Relaxed crystal structures

MoC (P63/mmc), relaxed in r2SCAN:
{"group": "P6_3/mmc", "cell": {"a": 3.055, "c": 15.358}, "sites": [["C", "2a", 0, 0, 0], ["Mo", "4f", "1/3", "2/3", 0.0758], ["Mo", "2b", 0, 0, 0.25], ["C", "4f", "1/3", "2/3", 0.6661]]}

TiW2C3 (P63/mmc), relaxed in r2SCAN:
{"group": "P6_3/mmc", "cell": {"a": 3.009, "c": 15.754}, "sites": [["Ti", "2a", 0, 0, 0], ["W", "4f", "1/3", "2/3", 0.1608], ["C", "2b", 0, 0, 0.25], ["C", "4f", "1/3", "2/3", 0.5801]]}

TiTa2C3 (P63/mmc), relaxed in r2SCAN:
{"group": "P6_3/mmc", "cell": {"a": 3.132, "c": 15.518}, "sites": [["Ti", "2a", 0, 0, 0], ["Ta", "4f", "1/3", "2/3", 0.1577], ["C", "2b", 0, 0, 0.25], ["C", "4f", "1/3", "2/3", 0.5811]]}

LiBC (P63/mmc), relaxed in r2SCAN:
{"group": "P6_3/mmc", "cell": {"a": 2.738, "c": 14.108}, "sites": [["Li", "2a", 0, 0, 0], ["Li", "2b", 0, 0, 0.25], ["B", "4f", "1/3", "2/3", 0.1243], ["C", "4f", "1/3", "2/3", 0.6241]]}

LiBeB2C2 (P63/mmc), relaxed in r2SCAN:
{"group": "P6_3/mmc", "cell": {"a": 2.734, "c": 12.936}, "sites": [["Li", "2a", 0, 0, 0], ["Be", "2b", 0, 0, 0.25], ["B", "4f", "1/3", "2/3", 0.1374], ["C", "4f", "1/3", "2/3", 0.6328]]}

Ti2WC3 (R-3m), relaxed in r2SCAN:
{"group": "R-3m", "cell": {"a": 3.031, "c": 45.761}, "sites": [["Ti", "3a", 0, 0, 0], ["Ti", "3b", 0, 0, 0.5], ["Ti", "6c", 0, 0, 0.1116], ["W", "6c", 0, 0, 0.7228], ["C", "6c", 0, 0, 0.3609], ["C", "6c", 0, 0, 0.4174], ["C", "6c", 0, 0, 0.8058]]}

Ti2WC3 (Immm), relaxed in r2SCAN:
{"group": "Immm", "cell": {"a": 3.061, "b": 9.2, "c": 4.313}, "sites": [["W", "2a", 0, 0, 0], ["Ti", "4g", 0, 0.3308, 0], ["C", "2c", 0.5, 0.5, 0], ["C", "4h", 0, 0.3326, 0.5]]}
